Relaxed structures from a DFT study of randomly placed Cu vacancies in CuAl2 (I4/mcm); 6.2 per 100 lattice sites, or 19% of the Cu sites

They can include metastable forms, forms that only their symmetry keeps from distorting, and reference structures, such as a clean host or a free molecule. Many lattices were held, and may come from another functional. Learned potentials proposed many of the starting structures, and made any amorphous part.

A periodic cell (140 Al and 57 Cu atoms), relaxed in PBEsol with the lattice free:
197
Lattice="-11.8951 -5.8186 4.7251 -6.006 11.6997 -4.7895 -3.0475 -8.8773 -12.1651" pbc="T T T"
Al -10.098 0.936 -14.612
Al -8.092 -0.934 -14.537
Cu -12.008 -0.067 -13.319
Cu -9.045 2.801 -13.348
Al -4.103 -6.911 -12.159
Al -13.909 -4.982 -12.165
Al -8.047 -4.907 -12.185
Al -17.021 -3.984 -12.205
Al -19.004 -2.104 -12.244
Al -15.974 -1.017 -12.2
Al -5.111 -3.979 -12.101
Al -11.024 -3.941 -12.125
Al -12.934 -2.029 -12.129
Al -7.04 -2.038 -12.112
Al -10.024 -0.951 -12.113
Al -13.989 0.819 -12.142
Al -8.013 0.902 -12.082
Al -10.963 1.822 -12.068
Al -7.099 3.708 -12.123
Al -9.995 4.713 -12.09
Cu -8.957 -8.807 -10.992
Cu -14.98 -3.001 -10.981
Cu -9.04 -2.946 -10.975
Al -16.998 -7.807 -9.873
Al -18.995 -3.997 -9.87
Al -9.921 -10.823 -9.788
Al -6.93 -9.825 -9.778
Al -12.915 -9.673 -9.826
Al -4.986 -7.897 -9.807
Al -11.002 -7.701 -9.78
Al -13.829 -6.776 -9.789
Al -7.949 -6.819 -9.802
Al -16.001 -5.035 -9.834
Al -10.086 -5.007 -9.769
Al -12.908 -4.073 -9.772
Al -7.037 -4.044 -9.774
Al -17.024 -2.133 -9.752
Al -20.023 -1.089 -9.846
Al -15.932 0.805 -9.753
Al -12.959 1.791 -9.757
Al -4.042 -5.047 -9.745
Al -5.113 -2.136 -9.691
Al -11.032 -2.042 -9.732
Al -13.928 -1.032 -9.742
Al -7.992 -1.017 -9.693
Al -9.993 0.878 -9.711
Al -7.048 1.818 -9.719
Al -11.016 3.695 -9.67
Al -8.074 4.775 -9.716
Cu -11.985 -11.721 -8.624
Cu -14.976 -8.776 -8.619
Cu -9.009 -8.816 -8.57
Cu -17.979 -5.919 -8.609
Cu -14.948 -3.059 -8.564
Cu -17.989 -0.056 -8.582
Cu -5.993 -5.947 -8.545
Cu -8.999 -3.059 -8.501
Cu -11.98 -0.096 -8.525
Cu -6.014 -0.128 -8.508
Cu -14.951 2.844 -8.521
Cu -8.995 2.839 -8.516
Cu -6.053 5.807 -8.434
Al -14.033 -10.828 -7.44
Al -6.923 -7.98 -7.366
Al -12.956 -7.872 -7.383
Al -9.994 -6.822 -7.351
Al -13.976 -5.062 -7.378
Al -17.023 -4.008 -7.362
Al -15.94 -1.024 -7.381
Al -11.021 -9.755 -7.348
Al -16.059 -6.858 -7.34
Al -7.98 -5.037 -7.277
Al -2.123 -5.009 -7.327
Al -11.029 -3.995 -7.34
Al -4.985 -3.994 -7.299
Al -12.941 -2.108 -7.317
Al -6.935 -2.122 -7.261
Al -3.997 -1.09 -7.326
Al -9.945 -1.013 -7.32
Al -14 0.839 -7.293
Al -17 1.928 -7.334
Al -11.007 1.942 -7.279
Al -5.073 1.928 -7.311
Al -6.977 3.842 -7.289
Al -12.895 3.877 -7.335
Al -9.981 4.886 -7.317
Al -8.028 0.866 -7.249
Al -7.979 6.756 -7.211
Cu -11.996 -11.834 -6.209
Cu -11.989 -5.943 -6.179
Cu -17.958 -0.119 -6.17
Cu -15.011 -8.866 -6.143
Cu -8.969 -8.879 -6.147
Cu -15.002 -3.012 -6.147
Cu -8.976 -2.998 -6.082
Cu -3.03 -3.023 -6.129
Cu -11.955 -0.078 -6.093
Cu -5.984 -0.044 -6.067
Cu -14.948 2.89 -6.119
Cu -8.964 2.921 -6.06
Cu -11.923 5.835 -6.114
Cu -5.952 -6.019 -6.042
Cu -8.989 8.796 -6.022
Al -13.016 -9.783 -4.996
Al -15.974 -5.036 -4.988
Al -12.944 -3.943 -4.958
Al -18.923 1.927 -4.985
Al -11.018 -7.943 -4.938
Al -14.016 -6.928 -4.926
Al -7.968 -6.87 -4.932
Al -9.936 -5.013 -4.925
Al -6.902 -4.013 -4.877
Al -17.011 -2.08 -4.916
Al -10.997 -2.075 -4.867
Al -5.025 -2.07 -4.863
Al -13.997 -0.974 -4.904
Al -7.997 -0.98 -4.863
Al -2.077 -0.974 -4.883
Al -15.929 0.885 -4.925
Al -9.903 0.91 -4.859
Al -3.965 0.937 -4.867
Al -12.893 2.002 -4.934
Al -6.904 2.042 -4.866
Al -17.002 3.809 -4.912
Al -5.055 4.024 -4.859
Al -13.957 4.931 -4.91
Al -7.917 4.983 -4.899
Al -4.003 -5.02 -4.848
Al -10.968 3.88 -4.849
Al -9.897 6.854 -4.813
Al -7.005 7.949 -4.825
Cu -11.968 -5.92 -3.733
Cu -14.934 -2.989 -3.738
Cu -8.911 -2.995 -3.673
Cu -2.993 -2.97 -3.67
Cu -11.946 -0.001 -3.696
Cu -5.976 -0.006 -3.66
Cu -14.935 2.933 -3.719
Cu -8.924 2.977 -3.652
Cu -3.018 2.981 -3.65
Cu -11.942 5.912 -3.658
Cu -5.992 6.014 -3.655
Al -12.959 -7.924 -2.56
Al -15.949 -0.891 -2.553
Al -9.91 -6.82 -2.544
Al -14 -4.974 -2.508
Al -7.924 -4.968 -2.465
Al -10.967 -3.875 -2.503
Al -4.983 -3.908 -2.465
Al -12.904 -2.002 -2.508
Al -9.896 -0.909 -2.495
Al -3.93 -0.914 -2.464
Al -13.979 0.945 -2.499
Al -16.972 1.934 -2.481
Al -10.948 2.038 -2.463
Al -5.048 2.105 -2.463
Al -12.893 3.875 -2.476
Al -15.904 4.961 -2.529
Al -9.864 5.02 -2.463
Al -6.896 -1.997 -2.428
Al -0.956 -2.011 -2.443
Al -7.982 0.981 -2.434
Al -2.041 0.974 -2.438
Al -6.921 4.06 -2.407
Al -4.042 5.028 -2.418
Al -13.962 6.818 -2.436
Al -7.939 6.915 -2.397
Al -10.882 7.908 -2.422
Cu -11.937 -5.873 -1.333
Cu -14.963 -2.86 -1.337
Cu -8.94 -2.894 -1.269
Cu -11.925 0.044 -1.286
Cu -14.947 2.969 -1.29
Cu -5.939 0.08 -1.249
Cu -8.922 3.01 -1.226
Cu -3.017 3.012 -1.205
Cu -11.917 5.882 -1.242
Al -9.878 -4.908 -0.107
Al -12.895 -3.792 -0.147
Al -6.872 -3.807 -0.094
Al -10.946 -1.931 -0.061
Al -13.967 -0.833 -0.101
Al -12.949 2.098 -0.091
Al -16.887 3.968 -0.071
Al -4.89 -1.948 -0.004
Al -7.954 -0.85 -0.044
Al -1.984 -0.944 -0.011
Al -3.904 1.05 -0.031
Al -15.871 1.078 -0.043
Al -9.86 1.064 -0.03
Al -6.971 2.093 -0.005
Cu -11.925 -5.802 1.061
Cu -8.903 -2.863 1.14
Cu -11.901 0.128 1.124
Al -10.972 -3.778 2.308
Al -12.894 -1.896 2.308
Cu -11.919 -5.797 3.509

A periodic cell (140 Al and 57 Cu atoms), relaxed in PBEsol with the lattice free:
197
Lattice="-3.0064 -3.057 -12.1143 -2.9944 -14.8709 2.3199 -14.7347 2.936 2.3799" pbc="T T T"
Cu -5.946 -6.074 -10.909
Cu -8.895 -3.057 -10.946
Cu -3.01 -3.05 -10.857
Al -6.981 -15.903 -9.824
Al -7.985 -12.945 -9.771
Al -9.846 -10.951 -9.783
Al -6.885 -9.922 -9.773
Al -10.843 -8.081 -9.773
Al -10.906 -2.056 -9.771
Al -13.829 -1.036 -9.762
Al -5.095 -13.925 -9.741
Al -4.809 -8.089 -9.708
Al -7.945 -7.044 -9.729
Al -9.824 -5.093 -9.718
Al -3.897 -5.068 -9.692
Al -12.783 -4.018 -9.73
Al -6.862 -4.015 -9.713
Al -4.947 -2.111 -9.674
Cu -8.906 -14.961 -8.602
Cu -11.872 -12 -8.582
Cu -14.848 -9.016 -8.572
Cu -8.868 -9.013 -8.566
Cu -11.877 -6.059 -8.526
Cu -5.901 -6.052 -8.498
Cu -14.821 -3.082 -8.547
Cu -8.882 -3.055 -8.496
Al -10.922 -15.916 -7.368
Al -18.755 -14.029 -7.398
Al -12.843 -14.039 -7.413
Al -6.888 -13.895 -7.397
Al -15.757 -12.993 -7.431
Al -9.818 -12.914 -7.382
Al -13.901 -11.039 -7.353
Al -7.862 -11.016 -7.383
Al -16.888 -9.961 -7.406
Al -10.916 -9.956 -7.35
Al -4.92 -9.954 -7.362
Al -18.765 -7.964 -7.357
Al -16.002 -6.961 -7.359
Al -12.832 -8.067 -7.332
Al -6.849 -8.055 -7.288
Al -3.883 -7.164 -7.299
Al -9.838 -6.987 -7.327
Al -13.946 -5.12 -7.318
Al -7.942 -5.083 -7.306
Al -16.824 -4.194 -7.341
Al -10.952 -3.97 -7.333
Al -4.898 -4.01 -7.318
Al -6.836 -2.12 -7.274
Al -12.822 -2.015 -7.311
Al -15.773 -1.036 -7.322
Al -9.923 -1.016 -7.296
Cu -14.839 -14.963 -6.254
Cu -8.881 -14.952 -6.165
Cu -17.8 -11.993 -6.197
Cu -11.877 -11.996 -6.161
Cu -5.929 -11.945 -6.162
Cu -14.892 -8.968 -6.158
Cu -8.9 -8.998 -6.116
Cu -11.876 -6.01 -6.117
Cu -5.903 -6.004 -6.084
Cu -14.834 -3.055 -6.118
Cu -8.915 -3.031 -6.096
Cu -2.988 -3.033 -6.071
Al -6.869 -15.95 -4.977
Al -16.78 -14.043 -4.986
Al -10.948 -14.03 -4.966
Al -19.809 -13.011 -4.964
Al -13.914 -13.028 -4.963
Al -15.775 -11.028 -4.992
Al -12.838 -9.965 -4.955
Al -18.738 -9.938 -5.016
Al -5.02 -13.974 -4.923
Al -7.942 -12.913 -4.945
Al -9.847 -11.027 -4.94
Al -3.917 -10.892 -4.945
Al -6.86 -9.93 -4.914
Al -10.941 -8.053 -4.899
Al -4.95 -8.026 -4.893
Al -16.901 -7.871 -4.934
Al -13.926 -6.959 -4.923
Al -7.944 -6.947 -4.897
Al -15.896 -5.103 -4.928
Al -9.853 -5.029 -4.884
Al -12.806 -3.984 -4.905
Al -6.848 -3.954 -4.896
Al -16.833 -2.066 -4.933
Al -10.918 -2.037 -4.893
Al -13.815 -1.016 -4.912
Al -7.911 -1.017 -4.86
Al -15.767 0.848 -4.906
Al -3.899 -4.981 -4.837
Al -4.913 -2.094 -4.834
Cu -8.909 -14.949 -3.759
Cu -17.766 -12.01 -3.784
Cu -11.878 -11.987 -3.744
Cu -5.927 -11.936 -3.708
Cu -14.843 -9.01 -3.736
Cu -8.898 -8.984 -3.704
Cu -2.996 -8.931 -3.698
Cu -11.872 -6.008 -3.697
Cu -5.934 -5.978 -3.665
Cu -14.804 -3.058 -3.698
Cu -8.87 -3.015 -3.651
Cu -11.83 -0.071 -3.718
Al -12.855 -14.022 -2.572
Al -15.759 -13.012 -2.604
Al -15.826 -6.953 -2.562
Al -16.817 -4.054 -2.552
Al -4.974 -15.951 -2.501
Al -6.863 -13.997 -2.543
Al -3.917 -12.974 -2.492
Al -9.826 -12.94 -2.547
Al -13.891 -11.042 -2.51
Al -7.948 -11.021 -2.484
Al -16.846 -9.974 -2.54
Al -10.915 -9.939 -2.512
Al -5.004 -9.917 -2.471
Al -12.815 -8.022 -2.509
Al -6.858 -7.981 -2.462
Al -9.81 -6.922 -2.505
Al -13.88 -5.051 -2.469
Al -2.068 -4.904 -2.458
Al -10.83 -3.946 -2.456
Al -4.943 -3.921 -2.471
Al -12.783 -2.061 -2.478
Al -15.768 -0.999 -2.495
Al -9.784 -1.047 -2.459
Al -3.911 -6.885 -2.445
Al -7.942 -4.948 -2.445
Al -6.928 -2.015 -2.406
Al -1.028 -1.961 -2.437
Al -3.904 -0.996 -2.437
Al -13.84 0.928 -2.439
Cu -8.859 -14.956 -1.3
Cu -17.747 -11.999 -1.319
Cu -11.835 -11.984 -1.331
Cu -5.915 -11.973 -1.257
Cu -14.812 -8.984 -1.316
Cu -8.875 -8.948 -1.295
Cu -3.014 -8.933 -1.256
Cu -11.825 -5.975 -1.287
Cu -14.806 -2.99 -1.266
Cu -11.801 -0.067 -1.261
Cu -5.95 -5.913 -1.209
Cu -2.998 -2.956 -1.244
Al -10.808 -14.018 -0.088
Al -4.989 -13.929 -0.072
Al -7.887 -12.989 -0.082
Al -13.827 -12.944 -0.13
Al -15.788 -11.057 -0.108
Al -9.781 -11.036 -0.139
Al -12.759 -9.958 -0.118
Al -6.82 -9.969 -0.082
Al -16.834 -8.042 -0.089
Al -10.887 -8.015 -0.069
Al -13.855 -6.951 -0.09
Al -15.731 -5.023 -0.064
Al -9.774 -4.955 -0.084
Al -12.746 -3.931 -0.062
Al -6.869 -3.91 -0.066
Al -10.783 -2.065 -0.055
Al -3.989 -10.954 -0.021
Al -5.01 -7.89 -0.006
Al -7.873 -6.924 -0.039
Al -2.024 -6.865 -0.026
Al -3.981 -4.987 -0.009
Al -0.948 -3.978 -0.004
Al -4.966 -1.957 -0.017
Al -13.853 -0.968 -0.045
Al -7.834 -1.018 -0.049
Al -2.017 -0.956 0.024
Al -9.775 0.933 -0.004
Cu -11.785 -11.999 1.126
Cu -14.785 -9.019 1.09
Cu -8.843 -8.984 1.113
Cu -11.821 -5.985 1.128
Cu -8.825 -2.995 1.142
Cu -3.004 -8.894 1.196
Cu -14.776 -3.007 1.178
Cu -11.805 -0.032 1.161
Al -15.783 -12.873 2.244
Al -6.904 -13.871 2.298
Al -9.754 -12.902 2.266
Al -13.753 -11.029 2.333
Al -7.813 -10.96 2.302
Al -16.821 -9.972 2.271
Al -10.861 -10.015 2.305
Al -12.748 -8.033 2.31
Al -15.744 -6.951 2.313
Al -9.787 -6.92 2.326
Al -10.867 -3.949 2.332
Al -13.883 -4.98 2.366
Al -12.808 -2.079 2.38
Al -13.838 0.924 2.358
Cu -17.745 -11.931 3.461
Cu -14.791 -8.968 3.5

A periodic cell (140 Al and 57 Cu atoms), relaxed in PBEsol with the lattice free:
197
Lattice="11.9349 -5.9658 0.0683 -2.9003 -8.9214 11.9811 -3.0025 -8.8472 -11.9516" pbc="T T T"
Cu 8.932 -14.826 -10.68
Al 6.931 -13.857 -9.483
Al 3.914 -12.795 -9.529
Al 1.965 -10.881 -9.498
Al -0.933 -9.848 -9.53
Cu 3.004 -14.773 -8.386
Cu 5.995 -11.808 -8.312
Cu -2.957 -8.844 -8.348
Cu 2.984 -8.839 -8.334
Al -0.932 -13.848 -7.168
Al -1.986 -10.895 -7.173
Al 0.924 -9.849 -7.151
Al -0.957 -7.864 -7.164
Al 6.933 -15.779 -7.069
Al 5.033 -13.859 -7.117
Al 2.014 -12.775 -7.149
Al 8.017 -12.787 -7.055
Al 3.967 -10.889 -7.126
Al 6.966 -9.811 -7.112
Cu 0.005 -11.858 -6.027
Cu -0.031 -5.9 -5.998
Cu 3.003 -14.812 -5.929
Cu 5.984 -11.862 -5.853
Cu 2.987 -8.881 -5.947
Cu 5.962 -17.839 -5.835
Cu 8.946 -14.863 -5.841
Al -0.945 -15.705 -4.762
Al -2.015 -12.804 -4.81
Al 2.033 -10.917 -4.771
Al 5.066 -9.854 -4.751
Al -1.004 -9.833 -4.776
Al 0.924 -7.944 -4.781
Al -2.088 -6.886 -4.764
Al 3.951 -6.861 -4.764
Al 6.98 -19.797 -4.678
Al 2.083 -16.808 -4.717
Al 7.951 -16.838 -4.678
Al 5.051 -15.819 -4.721
Al 1.021 -13.841 -4.719
Al 6.975 -13.848 -4.68
Al 4.002 -12.788 -4.707
Al 7.979 -10.849 -4.706
Al 6.989 -7.947 -4.747
Al -1.088 -3.892 -4.734
Cu -2.942 -14.766 -3.615
Cu 0.016 -11.817 -3.567
Cu 3.001 -8.894 -3.557
Cu -0.055 -5.929 -3.568
Cu 3.09 -14.8 -3.463
Al 5.063 -19.752 -2.365
Al 2.099 -18.729 -2.356
Al -1.972 -16.81 -2.376
Al 4.03 -16.831 -2.359
Al 7.014 -15.849 -2.361
Al -4.973 -15.727 -2.371
Al -0.908 -13.864 -2.394
Al 5.122 -13.853 -2.377
Al 7.962 -12.883 -2.36
Al -3.944 -12.768 -2.389
Al 4.075 -10.917 -2.386
Al -2.018 -10.85 -2.381
Al 7.026 -9.874 -2.374
Al -1.026 -7.94 -2.397
Al 2.013 -6.878 -2.36
Al 0.897 -3.89 -2.362
Al 1.08 -15.717 -2.324
Al 2.101 -12.816 -2.329
Al 9.835 -10.829 -2.298
Al 0.965 -9.821 -2.338
Al 5.06 -7.977 -2.338
Al 10.782 -8.029 -2.324
Al 8.01 -7.071 -2.333
Al 3.948 -5.01 -2.342
Cu 6.002 -17.8 -1.175
Cu -2.924 -14.817 -1.17
Cu 0.041 -11.867 -1.159
Cu 6.009 -11.871 -1.182
Cu 3.018 -8.908 -1.156
Cu -0.013 -5.927 -1.168
Cu 2.986 -2.964 -1.174
Cu 3.054 -20.746 -1.123
Cu 0.068 -17.763 -1.142
Cu 8.959 -14.847 -1.15
Cu 5.988 -5.962 -1.099
Al -3.862 -16.844 0.047
Al 2.118 -16.786 0.023
Al 5.027 -15.79 0.037
Al 1.069 -13.898 0.028
Al 3.997 -12.876 0.008
Al -2.008 -12.79 0.037
Al 2.097 -10.953 0.041
Al 8.008 -10.859 0.009
Al 5.058 -9.869 0.029
Al -0.933 -9.831 0.024
Al 6.966 -7.963 0.046
Al 0.984 -7.946 0.029
Al 9.881 -6.966 0.038
Al -2.048 -6.84 0.012
Al 2.042 -4.995 0.019
Al -1.013 -3.893 -0.014
Al 0.963 -2.041 0.029
Al 5.089 -21.71 0.1
Al 1.003 -19.825 0.063
Al 6.979 -19.806 0.107
Al -1.963 -18.744 0.077
Al 4.008 -18.722 0.091
Al 8.011 -16.872 0.08
Al -0.898 -15.743 0.073
Al 6.94 -13.893 0.068
Al 4.022 -6.867 0.075
Al 7.953 -5.037 0.067
Al 5.013 -3.99 0.057
Cu 0.067 -17.789 1.244
Cu 3.046 -14.826 1.21
Cu 0.053 -11.863 1.234
Cu 3.029 -8.895 1.233
Cu 8.956 -8.928 1.219
Cu 0.016 -5.934 1.232
Cu 3.043 -20.785 1.264
Cu 6.01 -17.797 1.33
Cu -2.937 -14.81 1.276
Cu 8.979 -14.842 1.282
Cu 6.007 -11.866 1.267
Cu 3.005 -3.004 1.282
Al 2.106 -18.726 2.43
Al 1.099 -15.752 2.449
Al -4.889 -15.743 2.448
Al -0.948 -13.924 2.431
Al -3.965 -12.845 2.45
Al 3.971 -10.959 2.443
Al -2.021 -10.942 2.408
Al 0.984 -9.853 2.444
Al 11.004 -8.012 2.449
Al -0.924 -7.95 2.439
Al 5.08 -7.914 2.41
Al 7.989 -6.899 2.424
Al 3.978 -4.994 2.44
Al 1.025 -3.922 2.448
Al 5.122 -19.78 2.49
Al -1.968 -16.764 2.475
Al 4.022 -16.786 2.466
Al 6.911 -15.831 2.497
Al 4.984 -13.903 2.459
Al 2.083 -12.898 2.463
Al 8.015 -12.825 2.504
Al 9.938 -10.944 2.507
Al 6.947 -9.868 2.479
Al 2.049 -6.88 2.454
Cu 0.009 -11.918 3.63
Cu 3.032 -8.919 3.626
Cu 8.952 -14.88 3.678
Cu 5.979 -11.925 3.717
Cu 8.99 -8.923 3.666
Cu 0.035 -5.928 3.692
Al 2.144 -16.799 4.818
Al -0.941 -15.757 4.831
Al 5.031 -15.841 4.806
Al 1.088 -13.916 4.825
Al -2.005 -12.881 4.805
Al 3.97 -12.851 4.832
Al 2.065 -10.929 4.816
Al -0.931 -9.858 4.796
Al 5.07 -9.919 4.84
Al 6.958 -7.98 4.82
Al 0.987 -7.91 4.839
Al 4.003 -6.898 4.805
Al -1.966 -6.849 4.831
Al -0.929 -3.949 4.835
Al 7.034 -19.796 4.878
Al 7.999 -16.906 4.856
Al 6.954 -13.868 4.915
Al 7.972 -10.975 4.875
Cu 6.04 -17.803 6.025
Cu 3.074 -14.832 5.99
Cu 0.07 -11.859 6.028
Cu 3.032 -8.914 6.023
Cu 9.011 -14.858 6.075
Al -0.908 -13.917 7.199
Al 5.092 -13.89 7.197
Al 2.128 -12.832 7.228
Al -2.009 -10.959 7.193
Al 4.081 -10.953 7.204
Al 6.957 -9.912 7.236
Al 1.001 -9.833 7.235
Al -0.903 -7.878 7.171
Al 6.951 -15.877 7.291
Al 8.01 -12.853 7.263
Cu 3.077 -14.883 8.436
Cu 0.05 -11.903 8.411
Cu 6.036 -11.927 8.387
Cu 3.061 -8.919 8.411
Cu 9.001 -14.897 8.468
Al 4.033 -12.885 9.641
Al 2.134 -10.974 9.602
Al -0.89 -9.861 9.589
Al 6.956 -13.967 9.656
Cu 9.017 -14.906 10.858
